Relaxed structures from a DFT study of interstitial H in amorphous In-Ga-Zn oxide (In:Ga:Zn = 2:2:1)

They can include metastable forms and reference structures, such as a clean host or a free molecule. Learned potentials proposed many of the starting structures, and made any amorphous part.

A periodic cell (Ga28HIn28O98Zn14, charge +1), relaxed in HSE06:
169
Lattice="13.0712 0 0 0 13.0712 0 0 0 13.0712" pbc="T T T"
O 1.307 3.901 0.095
O 12.742 6.274 0.063
O 7.44 12.614 0.177
Ga 1.498 5.778 0.352
O 7.759 7.239 0.436
Ga 11.111 10.457 0.434
O 1.466 11.977 0.41
Ga 7.388 5.441 0.487
O 8.808 4.236 0.598
In 10.848 5.139 0.587
O 3.387 5.457 0.651
O 7.088 10.063 0.667
In 11.038 1.031 0.975
In 6.072 8.355 1.068
O 12.471 9.362 1.054
Ga 1.082 10.321 1.124
O 11.607 3.288 1.175
O 4.372 9.864 1.211
In 5.695 11.526 1.202
O 10.348 11.945 1.235
O 6.534 1.839 1.311
O 4.004 3.03 1.313
O 4.302 13.063 1.314
Ga 4.848 1.605 2.004
Zn 4.599 4.793 2.019
In 12.639 7.576 2.027
O 6.573 5.033 2.105
O 9.36 1.358 2.232
In 8.084 2.941 2.236
O 1.172 6.302 2.196
O 10.905 6.473 2.241
In 8.606 12.496 2.192
O 2.031 9.557 2.557
O 0.09 11.259 2.692
O 12.182 1.091 2.787
In 12.756 3.117 2.784
O 5.22 8.047 2.904
Ga 3.863 9.425 3.003
O 6.807 11.992 2.962
O 1.56 3.581 3.324
Ga 0.264 12.866 3.439
Ga 1.992 5.386 3.548
O 3.787 5.437 3.636
O 4.426 1.534 3.788
O 9.38 4.478 3.776
Ga 10.017 6.247 3.79
O 1.909 0.448 3.881
Ga 0.854 10.057 3.904
O 12.764 8.642 4.028
O 4.541 11.02 4
O 7.069 3.035 4.056
In 7.246 5.107 4.143
Zn 3.705 12.772 4.131
Zn 2.642 2.269 4.213
O 8.368 6.956 4.183
O 9.452 12.576 4.345
Zn 11.052 0.859 4.545
H 8.91 0.259 4.637
O 11.995 3.529 4.667
In 4.544 7.053 4.673
O 3.359 8.71 4.71
Ga 6.304 11.448 4.74
Zn 5.963 1.824 5.075
Ga 10.224 3.615 5.214
O 1.377 5.601 5.241
O 11.001 6.816 5.225
O 7.682 10.295 5.236
O 12.571 12.988 5.166
O 1.446 10.966 5.321
O 9.758 1.887 5.498
O 5.878 5.672 5.493
Ga 11.773 8.479 5.535
O 6.272 13.057 5.698
Zn 0.501 3.812 5.772
In 8.51 8.267 5.776
O 10.256 9.491 5.784
In 3.366 10.398 5.964
In 1.341 0.001 6.122
O 1.9 2.353 6.106
In 9.274 11.297 6.06
O 3.398 12.65 6.176
O 6.573 8.069 6.46
O 4.939 2.493 6.667
O 9.951 4.599 6.725
O 5.35 10.749 6.756
O 4.013 6.968 6.943
In 2.071 5.943 7.091
In 11.31 6.134 7.219
Ga 5.822 6.538 7.168
O 12.429 7.975 7.231
Ga 3.238 2.678 7.396
O 0.002 4.884 7.356
In 5.024 12.832 7.502
In 9.536 1.6 7.569
Ga 6.34 9.504 7.601
O 9.296 12.587 7.599
Zn 6.092 3.575 7.707
O 9.186 7.207 7.742
O 2.542 9.821 7.743
O 11.588 2.032 7.916
O 7.962 2.93 7.871
O 8.077 9.926 8.129
O 2.824 4.305 8.151
O 0.965 13.008 8.164
O 6.628 5.388 8.256
In 8.722 5.004 8.421
In 3.502 8.33 8.7
Ga 12.549 0.753 8.835
O 3.446 1.569 8.843
In 12.345 3.746 8.918
O 2.082 6.861 8.933
O 5.543 8.458 8.937
Ga 12.477 8.804 8.887
Ga 9.072 8.574 9.028
Zn 8.09 11.753 9.02
O 6.534 13.016 9.043
O 10.947 5.373 9.177
O 4.041 11.907 9.207
O 0.093 10.405 9.318
In 2.027 11.162 9.274
O 10.721 9.254 9.369
Zn 7.267 1.723 9.468
O 5.804 3.099 9.649
O 9.273 1.649 9.762
Zn 1.955 1.121 9.909
O 0.245 2.1 9.972
O 11.639 12.863 10.042
In 2.313 5.128 10.081
Zn 11.404 10.893 10.243
O 8.345 4.63 10.429
O 12.942 7.84 10.438
Zn 4.319 2.215 10.515
O 0.355 4.671 10.488
O 2.826 9.267 10.516
Ga 5.322 12.049 10.517
O 9.269 11.755 10.634
O 8.187 8.276 10.662
Zn 6.255 8.783 10.718
O 6.646 10.744 10.665
Ga 10.057 0.33 10.778
Ga 6.624 4.144 10.887
O 1.648 12.54 10.902
In 11.912 6.106 11.031
O 3.756 4.231 11.252
Ga 1.459 8.229 11.29
O 5.282 0.618 11.536
In 9.35 3.149 11.537
O 7.339 2.514 11.699
O 11.215 4.013 11.706
O 2.204 6.59 11.76
O 2.809 1.813 11.895
In 12.998 2.935 11.986
O 12.038 11.192 12.098
O 4.326 11.289 12.066
Ga 0.246 12.483 12.131
O 6.125 5.269 12.223
Zn 4.309 6.207 12.215
O 10.219 6.541 12.186
O 4.992 8.156 12.195
In 8.138 10.907 12.156
O 9.914 1.276 12.324
Ga 9.041 7.882 12.28
Ga 3.673 9.581 12.398
In 3.152 12.948 12.617
Ga 6.684 1.127 12.672
O 9.688 9.553 12.748
O 12.738 1.03 12.773
Ga 3.087 3.47 12.867
O 1.889 9.18 12.868

A periodic cell (Ga28HIn28O98Zn14, charge -1), relaxed in r2SCAN:
169
Lattice="13.0712 0 0 0 13.0712 0 0 0 13.0712" pbc="T T T"
O 12.699 6.269 0.048
O 1.288 3.945 0.073
O 7.25 12.561 0.213
Ga 1.488 5.825 0.336
Ga 11.164 10.363 0.357
O 1.439 11.954 0.368
In 10.845 5.005 0.514
Ga 7.349 5.466 0.529
O 3.394 5.459 0.603
O 7.899 7.248 0.57
O 8.747 4.203 0.667
In 11.008 0.931 0.945
O 11.634 3.123 0.953
O 12.514 9.301 1.046
O 10.236 11.853 0.968
Ga 1.105 10.3 1.106
O 6.43 1.934 1.227
O 4.506 9.911 1.274
O 3.889 3.054 1.392
O 7.59 10.251 1.433
O 4.288 13.066 1.36
In 5.767 11.547 1.49
Ga 4.8 1.631 2.029
Zn 4.538 4.836 2.031
In 12.494 7.465 2.048
O 6.453 5.256 2.125
O 1.256 6.463 2.145
In 8.076 2.76 2.223
In 7.242 8.373 2.247
O 9.353 1.194 2.266
In 8.714 12.192 2.433
O 11.455 5.57 2.493
H 10.511 7.794 2.558
O 2.088 9.692 2.571
O 12.134 1.186 2.748
O 0.018 11.305 2.676
In 12.523 3.348 2.764
Ga 3.933 9.464 3.012
O 5.431 8.204 3.167
O 6.778 12.319 3.187
O 1.411 3.681 3.309
Ga 0.156 12.934 3.441
Ga 1.941 5.468 3.531
Ga 10.09 6.406 3.547
O 3.751 5.509 3.653
O 1.856 0.477 3.828
O 4.357 1.585 3.815
O 8.295 7.242 3.807
O 9.272 4.682 3.866
Ga 0.814 10.101 3.87
O 6.977 3.037 3.957
O 4.543 11.095 3.996
Zn 2.522 2.322 4.094
In 7.209 5.114 4.093
O 12.804 8.614 4.06
O 9.928 12.176 4.106
Zn 3.639 12.814 4.103
Zn 10.82 0.811 4.38
O 11.913 3.599 4.717
O 3.322 8.732 4.677
In 4.552 7.084 4.751
Ga 6.273 11.555 4.895
Zn 5.927 1.85 5.078
O 12.501 0.092 5.168
Ga 10.146 3.679 5.213
O 1.313 5.668 5.231
O 10.696 6.978 5.233
O 7.703 10.361 5.205
O 1.365 11.012 5.314
O 9.662 1.94 5.432
O 5.956 5.69 5.54
Ga 11.759 8.529 5.532
Zn 0.46 3.825 5.745
In 8.623 8.269 5.732
O 6.214 0.095 5.869
O 10.293 9.554 5.922
In 3.314 10.448 5.913
In 9.369 11.432 5.901
In 1.278 0.061 6.09
O 1.87 2.397 6.058
O 3.346 12.68 6.172
O 6.651 8.09 6.393
O 4.908 2.663 6.592
O 5.354 10.782 6.677
O 9.921 4.585 6.782
O 4.036 6.965 6.935
In 2.024 5.945 7.095
In 11.262 6.148 7.187
Ga 5.87 6.615 7.219
O 12.434 7.94 7.206
Ga 3.221 2.704 7.339
O 13.031 4.893 7.344
In 9.491 1.622 7.508
Ga 6.371 9.543 7.516
O 9.294 12.599 7.57
In 4.934 12.879 7.594
Zn 6.061 3.64 7.708
O 9.144 7.198 7.724
O 2.524 9.808 7.673
O 11.54 2.061 7.933
O 7.911 2.949 7.891
O 2.773 4.286 8.163
O 8.042 9.939 8.202
O 0.954 13.063 8.156
O 6.599 5.432 8.334
In 8.7 5.025 8.472
O 3.501 1.504 8.744
In 3.506 8.355 8.699
Ga 12.513 0.774 8.831
O 5.574 8.463 8.842
In 12.306 3.769 8.95
O 2.09 6.859 8.931
Ga 12.456 8.797 8.864
Ga 9.028 8.55 9.023
Zn 8.14 11.762 9.007
O 13.058 10.466 9.139
O 6.545 12.95 9.135
O 10.92 5.445 9.182
O 4.074 11.806 9.222
In 1.989 11.108 9.254
O 10.688 9.182 9.397
Zn 7.224 1.702 9.47
O 5.757 3.088 9.627
O 9.242 1.62 9.737
Zn 1.958 1.078 9.802
O 0.269 2.103 9.955
O 11.628 12.857 10.047
In 2.337 5.138 10.113
Zn 11.341 10.879 10.18
O 2.676 9.336 10.386
Zn 4.256 2.206 10.507
O 8.292 4.623 10.472
O 0.357 4.697 10.481
O 12.942 7.9 10.45
O 8.141 8.116 10.624
Ga 5.335 11.963 10.582
Zn 6.249 8.762 10.693
O 9.274 11.711 10.666
Ga 10.03 0.311 10.771
O 1.654 12.528 10.841
Ga 6.55 4.131 10.903
O 6.681 10.679 10.917
In 11.934 6.138 11.019
O 3.774 4.152 11.235
Ga 1.487 8.273 11.298
O 5.179 0.606 11.515
In 9.304 3.094 11.498
O 11.192 3.948 11.565
O 7.274 2.464 11.662
O 2.167 6.605 11.754
O 2.738 1.808 11.92
O 4.875 8.173 11.934
In 12.99 2.876 12.013
O 12.117 11.031 12
O 4.263 11.261 12.045
Ga 0.243 12.412 12.048
O 6.125 5.298 12.241
O 10.204 6.462 12.192
Ga 9.023 7.807 12.225
O 9.801 1.226 12.332
Zn 4.368 6.372 12.32
In 8.225 10.954 12.363
Ga 3.815 9.56 12.581
In 3.154 12.933 12.626
O 12.66 0.922 12.672
Ga 6.585 1.089 12.654
O 9.7 9.461 12.684
Ga 3.068 3.48 12.872
O 1.992 9.155 12.903

A periodic cell (Ga28HIn28O98Zn14, charge -1), relaxed in HSE06:
169
Lattice="13.0712 0 0 0 13.0712 0 0 0 13.0712" pbc="T T T"
O 1.275 3.93 0.046
O 12.681 6.253 0.047
O 7.259 12.55 0.206
Ga 1.463 5.809 0.33
Ga 11.167 10.37 0.356
O 1.449 11.952 0.364
In 10.816 4.991 0.52
O 3.363 5.457 0.595
Ga 7.337 5.475 0.552
O 7.898 7.252 0.577
O 8.724 4.217 0.73
In 11.015 0.93 0.946
O 11.625 3.124 0.974
O 12.523 9.309 1.039
O 10.273 11.857 1.005
Ga 1.117 10.298 1.107
O 6.416 1.914 1.219
O 4.525 9.956 1.275
O 4.309 13.064 1.334
O 3.889 3.062 1.373
O 7.599 10.25 1.437
In 5.8 11.566 1.511
Ga 4.778 1.633 2.01
Zn 4.508 4.849 2.023
In 12.465 7.468 2.032
O 6.417 5.302 2.133
O 1.21 6.45 2.14
O 9.349 1.181 2.241
In 8.062 2.718 2.196
In 7.252 8.382 2.247
In 8.748 12.184 2.442
O 11.402 5.588 2.477
H 10.566 7.847 2.583
O 2.107 9.692 2.566
O 0.049 11.3 2.682
O 12.134 1.174 2.753
In 12.512 3.325 2.77
Ga 3.954 9.497 3.01
O 5.438 8.229 3.15
O 6.82 12.304 3.193
O 1.39 3.683 3.302
Ga 0.162 12.926 3.447
Ga 1.906 5.472 3.527
O 3.712 5.535 3.633
Ga 10.091 6.421 3.57
O 1.854 0.475 3.839
O 4.347 1.594 3.794
O 8.33 7.294 3.792
O 6.99 3.028 3.927
O 9.263 4.723 3.931
Ga 0.837 10.092 3.869
O 4.562 11.117 3.999
Zn 2.501 2.321 4.097
In 7.209 5.094 4.06
O 12.819 8.623 4.081
O 9.928 12.188 4.126
Zn 3.642 12.828 4.132
Zn 10.835 0.811 4.407
O 11.905 3.604 4.708
In 4.537 7.094 4.705
O 3.349 8.759 4.673
Ga 6.285 11.564 4.899
Zn 5.901 1.868 5.071
O 12.516 0.08 5.172
Ga 10.148 3.696 5.235
O 1.322 5.66 5.24
O 7.707 10.378 5.239
O 10.703 6.985 5.252
O 1.389 11.014 5.305
O 9.683 1.955 5.45
O 5.962 5.737 5.464
Ga 11.766 8.53 5.54
Zn 0.449 3.833 5.746
In 8.639 8.272 5.734
O 6.178 0.102 5.862
O 10.295 9.554 5.918
In 3.323 10.45 5.918
In 9.383 11.424 5.902
In 1.278 0.044 6.096
O 1.867 2.401 6.056
O 3.341 12.677 6.186
O 6.69 8.088 6.412
O 4.896 2.724 6.572
O 5.358 10.771 6.684
O 9.937 4.591 6.81
O 4.047 6.954 6.902
In 2.05 5.921 7.088
In 11.258 6.161 7.212
Ga 5.877 6.598 7.157
O 12.419 7.946 7.22
Ga 3.22 2.705 7.331
O 13.022 4.9 7.343
In 9.489 1.618 7.51
Ga 6.378 9.534 7.523
O 9.292 12.604 7.55
In 4.936 12.836 7.591
Zn 6.068 3.622 7.733
O 9.162 7.201 7.743
O 2.549 9.817 7.676
O 7.918 2.932 7.895
O 11.515 2.08 7.961
O 0.928 0.018 8.145
O 2.752 4.273 8.167
O 8.037 9.933 8.227
O 6.619 5.431 8.274
In 8.698 5.028 8.466
O 3.5 1.514 8.737
In 3.505 8.341 8.675
Ga 12.496 0.791 8.835
O 5.555 8.477 8.842
In 12.312 3.782 8.94
O 2.117 6.838 8.909
Ga 12.457 8.79 8.878
Ga 9.036 8.554 9.037
Zn 8.152 11.765 8.993
O 0.012 10.449 9.143
O 6.54 12.93 9.114
O 10.93 5.443 9.198
O 4.064 11.816 9.223
In 2.007 11.076 9.283
O 10.695 9.192 9.401
Zn 7.213 1.681 9.46
O 9.223 1.591 9.742
O 5.774 3.086 9.656
Zn 1.942 1.055 9.763
O 0.258 2.109 9.959
O 11.597 12.853 10.014
In 2.311 5.135 10.11
Zn 11.373 10.882 10.173
O 2.668 9.302 10.359
Zn 4.25 2.202 10.501
O 8.301 4.599 10.454
O 0.34 4.696 10.478
O 12.946 7.883 10.453
O 8.149 8.122 10.638
Ga 5.327 11.951 10.581
Zn 6.238 8.745 10.691
O 9.244 11.709 10.679
Ga 10.019 0.287 10.777
O 1.639 12.523 10.83
Ga 6.578 4.108 10.936
O 6.652 10.662 10.948
In 11.928 6.133 11.034
O 3.746 4.162 11.228
Ga 1.492 8.265 11.302
In 9.32 3.062 11.445
O 5.208 0.59 11.497
O 11.177 3.943 11.592
O 7.3 2.463 11.695
O 2.146 6.594 11.751
O 2.778 1.791 11.923
In 12.967 2.874 12.008
O 4.867 8.166 11.952
O 12.109 11.058 12.004
O 4.215 11.255 12.006
Ga 0.254 12.418 12.061
O 6.133 5.289 12.247
O 10.201 6.461 12.203
Ga 9.027 7.809 12.238
O 9.838 1.229 12.32
Zn 4.353 6.355 12.31
In 8.2 10.934 12.357
Ga 6.587 1.072 12.65
Ga 3.83 9.563 12.6
In 3.159 12.924 12.623
O 12.667 0.928 12.677
O 9.693 9.471 12.697
Ga 3.055 3.475 12.859
O 2.004 9.166 12.891

A periodic cell (Ga28HIn28O98Zn14, charge -1), relaxed in r2SCAN:
169
Lattice="13.0712 0 0 0 13.0712 0 0 0 13.0712" pbc="T T T"
H 6.21 9.114 0.026
O 1.393 3.931 0.116
O 12.801 6.284 0.066
O 7.362 12.464 0.144
Ga 1.579 5.809 0.351
O 6.839 9.768 0.409
Ga 11.109 10.473 0.436
O 1.421 11.963 0.397
O 8.859 4.238 0.593
In 10.878 5.142 0.557
O 3.489 5.482 0.627
Ga 7.434 5.5 0.559
O 7.995 7.229 0.677
In 11.027 1.04 0.962
O 12.463 9.356 1.032
O 11.705 3.297 1.118
Ga 1.093 10.291 1.094
In 5.616 11.454 1.131
O 10.353 11.994 1.145
O 4.189 9.949 1.231
O 4.089 3.046 1.305
O 4.253 13.057 1.341
O 6.573 1.693 1.376
Ga 4.854 1.581 2.021
Zn 4.673 4.812 2.021
In 12.699 7.572 2.014
O 6.656 4.901 2.149
In 8.071 2.932 2.245
O 1.269 6.328 2.193
O 9.38 1.352 2.277
O 10.988 6.407 2.268
In 8.685 12.432 2.337
In 7.517 8.628 2.463
O 1.955 9.47 2.546
O 0.049 11.28 2.676
O 12.165 1.135 2.772
In 12.799 3.144 2.797
O 6.794 11.823 2.884
Ga 3.89 9.369 2.973
O 5.469 8.23 3.098
O 1.624 3.647 3.335
Ga 0.185 12.88 3.463
Ga 2.112 5.456 3.571
O 3.917 5.538 3.634
Ga 9.982 6.181 3.733
O 4.39 1.53 3.802
O 9.367 4.418 3.791
O 1.843 0.495 3.869
Ga 0.795 10.052 3.866
O 12.711 8.615 4.028
O 4.456 11.042 4.026
O 7.048 2.938 4.091
O 8.284 6.89 4.074
Zn 3.608 12.778 4.121
Zn 2.635 2.29 4.226
O 9.67 12.225 4.161
In 7.193 4.984 4.277
Zn 10.806 0.688 4.396
O 12.049 3.746 4.644
O 3.318 8.67 4.663
Ga 6.211 11.53 4.651
In 4.737 7.134 4.764
Zn 5.916 1.811 5.118
O 12.486 0.008 5.172
Ga 10.294 3.598 5.217
O 1.448 5.662 5.254
O 10.756 6.917 5.269
O 1.331 10.977 5.3
O 9.818 1.892 5.499
Ga 11.715 8.537 5.529
O 7.415 10.427 5.539
O 5.914 5.594 5.712
O 6.118 13.049 5.707
Zn 0.56 3.891 5.766
In 8.701 8.009 5.853
O 10.187 9.505 5.854
In 3.25 10.371 5.924
In 9.234 11.378 5.947
In 1.247 0.044 6.123
O 1.892 2.402 6.117
O 3.289 12.66 6.171
O 6.666 8.023 6.294
O 4.936 2.573 6.663
O 9.974 4.613 6.718
O 4.052 7.066 6.914
O 5.087 10.677 6.973
In 2.143 6.034 7.116
In 11.35 6.122 7.224
O 12.408 7.99 7.202
Ga 6.519 9.635 7.209
Ga 3.244 2.723 7.399
O 0.061 4.928 7.375
Ga 5.861 6.711 7.381
In 9.534 1.602 7.544
In 4.896 12.812 7.53
O 9.25 12.595 7.588
Zn 6.07 3.714 7.671
O 2.373 9.794 7.706
O 7.944 2.969 7.804
O 9.182 7.156 7.827
O 11.581 2.072 7.966
O 2.875 4.355 8.161
O 8.102 9.903 8.152
O 0.946 13.042 8.185
O 6.64 5.445 8.389
In 8.738 4.971 8.459
O 5.68 8.318 8.715
In 3.601 8.482 8.656
O 3.468 1.576 8.822
Ga 12.541 0.787 8.882
Ga 12.453 8.835 8.865
In 12.405 3.77 8.958
O 2.225 6.926 8.985
Zn 8.034 11.746 8.967
O 6.481 13.024 9.009
Ga 9.04 8.566 9.082
O 10.982 5.384 9.188
O 13.041 10.488 9.233
In 1.944 11.168 9.259
O 3.942 11.96 9.269
Zn 7.227 1.736 9.355
O 10.702 9.199 9.431
O 5.847 3.112 9.636
O 9.193 1.656 9.753
Zn 1.994 1.123 9.922
O 0.291 2.119 9.996
In 2.438 5.171 10.119
O 11.617 12.908 10.094
Zn 11.32 10.915 10.223
O 12.998 7.86 10.376
O 2.8 9.379 10.445
Zn 4.354 2.214 10.509
O 8.341 4.632 10.472
O 0.445 4.71 10.508
Zn 6.229 8.77 10.54
Ga 5.295 12.067 10.509
O 6.612 10.746 10.553
O 9.264 11.736 10.579
O 8.174 8.32 10.737
Ga 9.991 0.346 10.768
Ga 6.592 4.165 10.94
O 1.61 12.548 10.898
In 11.975 6.135 11.022
O 3.855 4.14 11.228
Ga 1.531 8.234 11.21
O 5.288 0.639 11.527
In 9.322 3.168 11.594
O 11.243 4.003 11.661
O 7.289 2.573 11.835
O 2.268 6.617 11.771
O 2.782 1.808 11.909
In 13.051 2.958 12.03
O 4.966 8.273 11.971
In 8.098 10.834 12.061
O 12.032 11.138 12.056
O 4.358 11.315 12.092
Ga 0.198 12.472 12.107
O 10.282 6.579 12.159
O 9.825 1.261 12.338
O 6.188 5.372 12.263
Zn 4.462 6.457 12.38
Ga 9.046 7.869 12.351
Ga 3.697 9.591 12.444
In 3.112 12.944 12.632
Ga 6.704 1.073 12.691
O 12.718 1.027 12.75
O 1.889 9.166 12.821
O 9.636 9.576 12.818
Ga 3.168 3.48 12.856

A periodic cell (Ga28HIn28O98Zn14, charge -1), relaxed in HSE06:
169
Lattice="13.0712 0 0 0 13.0712 0 0 0 13.0712" pbc="T T T"
H 6.204 9.13 0.013
O 1.379 3.926 0.085
O 12.793 6.277 0.066
O 7.351 12.466 0.122
Ga 1.568 5.801 0.341
O 6.828 9.787 0.383
Ga 11.104 10.468 0.432
O 1.425 11.964 0.397
O 8.848 4.238 0.612
In 10.87 5.137 0.559
O 3.47 5.487 0.611
Ga 7.432 5.509 0.569
O 7.999 7.227 0.661
In 11.02 1.035 0.977
O 12.464 9.359 1.041
O 11.685 3.3 1.148
Ga 1.099 10.293 1.098
In 5.637 11.471 1.13
O 4.201 9.988 1.232
O 10.363 11.984 1.167
O 6.547 1.727 1.349
O 4.057 3.052 1.296
O 4.275 13.069 1.3
Ga 4.835 1.592 2
Zn 4.647 4.819 2.009
In 12.686 7.568 1.999
O 6.634 4.917 2.146
In 8.059 2.912 2.236
O 1.249 6.332 2.185
O 9.354 1.331 2.256
O 11.001 6.389 2.274
In 8.722 12.402 2.376
In 7.547 8.682 2.494
O 1.972 9.479 2.54
O 0.071 11.278 2.682
O 12.152 1.122 2.79
In 12.754 3.132 2.827
O 6.801 11.89 2.877
Ga 3.909 9.394 2.971
O 5.457 8.243 3.092
O 1.574 3.647 3.338
Ga 0.188 12.874 3.472
Ga 2.074 5.45 3.566
O 3.873 5.541 3.615
Ga 10.014 6.151 3.746
O 4.371 1.546 3.778
O 9.38 4.401 3.803
O 1.837 0.488 3.886
Ga 0.812 10.042 3.862
O 12.713 8.62 4.027
O 4.469 11.064 4.03
O 7.054 2.956 4.077
O 8.333 6.855 4.11
Zn 2.605 2.291 4.217
In 7.2 4.997 4.242
O 9.685 12.216 4.197
Zn 3.611 12.796 4.158
Zn 10.822 0.673 4.455
Ga 6.213 11.584 4.631
O 12.033 3.728 4.668
In 4.704 7.133 4.717
O 3.323 8.695 4.658
Zn 5.88 1.855 5.11
Ga 10.28 3.595 5.245
O 12.504 13.059 5.184
O 1.45 5.659 5.264
O 10.798 6.886 5.277
O 1.346 10.966 5.296
O 9.831 1.888 5.535
Ga 11.724 8.518 5.528
O 5.928 5.666 5.637
O 7.393 10.505 5.556
O 6.058 0.012 5.701
Zn 0.557 3.891 5.774
O 10.175 9.464 5.837
In 8.745 7.926 5.885
In 3.254 10.364 5.929
In 9.251 11.339 5.959
In 1.249 0.019 6.137
O 1.891 2.402 6.116
O 3.281 12.647 6.192
O 6.733 8.045 6.314
O 4.918 2.662 6.635
O 9.966 4.633 6.727
O 4.061 7.065 6.882
O 5.075 10.651 7.005
In 2.181 6.019 7.104
In 11.365 6.112 7.245
O 12.391 7.99 7.211
Ga 6.552 9.664 7.169
Ga 5.871 6.732 7.345
Ga 3.24 2.732 7.392
O 0.053 4.917 7.381
In 4.897 12.764 7.531
In 9.534 1.58 7.566
O 9.264 12.58 7.573
Zn 6.088 3.707 7.689
O 2.392 9.801 7.711
O 7.961 2.95 7.819
O 9.217 7.15 7.853
O 11.566 2.074 8
O 2.848 4.35 8.166
O 8.106 9.907 8.158
O 0.932 13.048 8.186
O 6.679 5.453 8.313
In 8.746 4.959 8.462
In 3.601 8.474 8.645
O 5.658 8.279 8.717
O 3.462 1.594 8.815
Ga 12.538 0.79 8.896
Ga 12.453 8.829 8.872
In 12.412 3.767 8.959
O 2.242 6.914 8.959
Zn 8.046 11.75 8.968
O 6.479 13.014 8.985
Ga 9.048 8.575 9.086
O 10.995 5.369 9.197
O 13.059 10.474 9.236
In 1.954 11.149 9.274
O 3.93 11.978 9.275
Zn 7.22 1.726 9.363
O 10.708 9.212 9.428
O 5.86 3.128 9.651
O 9.184 1.634 9.764
Zn 1.993 1.111 9.912
O 0.286 2.12 10.008
In 2.411 5.177 10.114
O 11.604 12.904 10.085
Zn 11.343 10.916 10.226
O 13.002 7.848 10.375
O 2.793 9.368 10.427
Zn 4.351 2.223 10.494
O 8.355 4.614 10.466
O 0.429 4.709 10.505
Zn 6.228 8.762 10.524
Ga 5.293 12.065 10.506
O 6.604 10.743 10.552
O 9.251 11.74 10.593
O 8.181 8.311 10.73
Ga 9.99 0.336 10.78
O 1.596 12.542 10.897
Ga 6.62 4.151 10.962
In 11.977 6.13 11.03
O 3.818 4.14 11.216
Ga 1.533 8.24 11.212
O 5.312 0.642 11.494
In 9.331 3.157 11.595
O 11.237 3.998 11.687
O 7.311 2.563 11.836
O 2.248 6.618 11.762
O 2.799 1.788 11.905
In 13.032 2.949 12.032
O 4.956 8.276 11.969
In 8.084 10.834 12.056
O 12.03 11.153 12.068
O 4.34 11.322 12.072
Ga 0.201 12.479 12.121
O 10.295 6.582 12.165
O 9.86 1.269 12.336
O 6.191 5.359 12.266
Ga 9.047 7.867 12.349
Zn 4.46 6.453 12.371
Ga 3.708 9.6 12.456
In 3.108 12.933 12.627
Ga 6.695 1.07 12.684
O 12.712 1.029 12.768
Ga 3.15 3.47 12.838
O 1.898 9.185 12.811
O 9.632 9.583 12.802
